Relaxed structures: P63/mmc Re(0001) on P42/nmc ZrO2(101)

7 cells of Re(0001) on 2 of ZrO2(101), with [1-540] along [010]; the film is strained by +0.3% and −1.2% in the plane and +0.3% along its normal. The learned potential PET-MAD placed the film on the substrate, for up to three pairs of terminations. DFT then relaxed up to 6 Å on each side of the interface, with the rest of the substrate held and the rest of the film rigid, and the same atoms of each slab alone.

The interface (O56Re42Zr28), relaxed in r2SCAN+rVV10:
126
Lattice="-7.1917 0 0 -3.5958 -6.3232 0 0 0 46.08" pbc="T T F"
O -5.413 -0.567 6.859
O -1.818 -0.567 6.859
O -7.19 -4.065 7.075
O -3.594 -4.065 7.075
Zr -8.994 -5.008 7.688
Zr -5.399 -5.008 7.688
Zr -7.173 -1.747 7.805
Zr -3.577 -1.747 7.805
O -5.387 -2.622 8.377
O -1.791 -2.622 8.377
O -7.2 -6.211 8.636
O -3.604 -6.211 8.636
O -8.995 -4.787 9.773
O -5.399 -4.787 9.773
O -7.187 -2.025 10.041
O -3.591 -2.025 10.041
Zr -5.392 -2.908 10.633
Zr -1.796 -2.908 10.633
Zr -7.19 -6.034 10.688
Zr -3.594 -6.034 10.688
O -5.393 -0.58 11.26
O -1.797 -0.58 11.26
O -7.193 -4.152 11.539
O -3.597 -4.152 11.539
O -5.394 -2.713 12.723
O -1.798 -2.713 12.723
O -7.192 -6.301 13.018
O -3.596 -6.301 13.018
Zr -7.192 -3.995 13.61
Zr -3.596 -3.995 13.61
Zr -5.394 -0.834 13.61
Zr -1.798 -0.834 13.61
O -8.99 -4.852 14.202
O -5.394 -4.852 14.202
O -7.192 -2.117 14.496
O -3.596 -2.117 14.496
O -5.394 -0.668 15.681
O -1.798 -0.668 15.681
O -7.192 -4.256 15.975
O -3.596 -4.256 15.975
Zr -8.99 -5.112 16.567
Zr -5.394 -5.112 16.567
Zr -7.192 -1.951 16.567
Zr -3.596 -1.951 16.567
O -5.394 -2.807 17.159
O -1.798 -2.807 17.159
O -7.192 -0.072 17.454
O -3.596 -0.072 17.454
O -8.99 -4.946 18.638
O -5.394 -4.946 18.638
O -7.192 -2.211 18.933
O -3.596 -2.211 18.933
Zr -7.192 -6.229 19.525
Zr -3.596 -6.229 19.525
Zr -5.394 -3.067 19.525
Zr -1.798 -3.067 19.525
O -5.394 -0.762 20.117
O -1.798 -0.762 20.117
O -7.192 -4.35 20.412
O -3.596 -4.35 20.412
O -5.355 -2.894 21.594
O -1.839 -2.897 21.599
O -3.59 -0.194 21.873
O -7.198 -0.134 21.901
Zr -7.195 -4.186 22.444
Zr -3.588 -4.185 22.503
Zr -5.405 -1.008 22.497
Zr -1.789 -1.014 22.487
O -8.941 -5.06 23.041
O -5.44 -5.035 23.084
O -7.189 -2.309 23.285
O -3.604 -2.273 23.411
O -5.592 -0.839 24.596
O -1.617 -0.823 24.575
O -3.571 -4.617 24.739
O -7.2 -4.301 24.869
Zr -5.414 -5.228 25.416
Zr -7.191 -2.133 25.352
Zr -8.946 -5.238 25.488
Zr -3.599 -2.084 25.468
O -5.297 -3.123 25.936
O -1.833 -2.974 25.94
O -3.658 -0.162 26.102
O -7.201 -0.241 26.702
Re -4.702 -3.418 28.136
Re -9.789 -5.265 28.248
Re -2.029 -2.62 28.168
Re -4.05 -0.686 28.222
Re -5.128 -6.201 28.261
Re -7.2 -4.359 28.343
Re -6.654 -1.624 28.316
Re -3.078 -3.738 30.31
Re -2.582 -1.075 30.339
Re -8.228 -5.582 30.367
Re -5.623 -4.666 30.354
Re -7.707 -2.855 30.371
Re -5.105 -1.977 30.351
Re -7.194 -0.152 30.366
Re -5.139 -6.178 32.666
Re -9.758 -5.263 32.669
Re -7.184 -4.369 32.667
Re -4.613 -3.466 32.682
Re -2.054 -2.558 32.681
Re -6.673 -1.658 32.666
Re -4.111 -0.755 32.675
Re -8.204 -5.575 34.835
Re -5.635 -4.672 34.835
Re -3.067 -3.768 34.835
Re -7.69 -2.865 34.835
Re -5.122 -1.962 34.835
Re -2.553 -1.058 34.835
Re -7.176 -0.155 34.835
Re -5.128 -6.175 37.1
Re -9.752 -5.271 37.1
Re -7.183 -4.368 37.1
Re -4.615 -3.465 37.1
Re -2.046 -2.561 37.1
Re -6.669 -1.658 37.1
Re -4.101 -0.755 37.1
Re -8.206 -5.576 39.23
Re -5.638 -4.673 39.23
Re -3.069 -3.77 39.23
Re -7.692 -2.866 39.23
Re -5.124 -1.963 39.23
Re -2.555 -1.06 39.23
Re -7.179 -0.156 39.23

The strained slab of P63/mmc Re(0001) alone (Re42), relaxed in r2SCAN+rVV10:
42
Lattice="-7.1917 0 0 -3.5958 -6.3232 0 0 0 25.6" pbc="T T F"
Re -5.141 -6.135 7.333
Re -9.765 -5.232 7.333
Re -7.196 -4.329 7.333
Re -4.628 -3.425 7.333
Re -2.06 -2.522 7.333
Re -6.683 -1.619 7.333
Re -4.114 -0.715 7.333
Re -8.217 -5.536 9.427
Re -5.648 -4.633 9.427
Re -3.08 -3.73 9.427
Re -7.703 -2.826 9.427
Re -5.134 -1.923 9.427
Re -2.566 -1.02 9.427
Re -7.189 -0.117 9.427
Re -5.145 -6.137 11.742
Re -9.769 -5.233 11.742
Re -7.2 -4.33 11.742
Re -4.632 -3.427 11.742
Re -2.063 -2.523 11.742
Re -6.686 -1.62 11.742
Re -4.118 -0.717 11.742
Re -8.211 -5.539 13.911
Re -5.643 -4.636 13.911
Re -3.074 -3.733 13.911
Re -7.698 -2.829 13.911
Re -5.129 -1.926 13.911
Re -2.561 -1.023 13.911
Re -7.184 -0.119 13.911
Re -5.136 -6.139 16.176
Re -9.759 -5.235 16.176
Re -7.191 -4.332 16.176
Re -4.622 -3.429 16.176
Re -2.054 -2.526 16.176
Re -6.677 -1.622 16.176
Re -4.108 -0.719 16.176
Re -8.213 -5.54 18.305
Re -5.645 -4.637 18.305
Re -3.077 -3.734 18.305
Re -7.7 -2.831 18.305
Re -5.131 -1.927 18.305
Re -2.563 -1.024 18.305
Re -7.186 -0.121 18.305
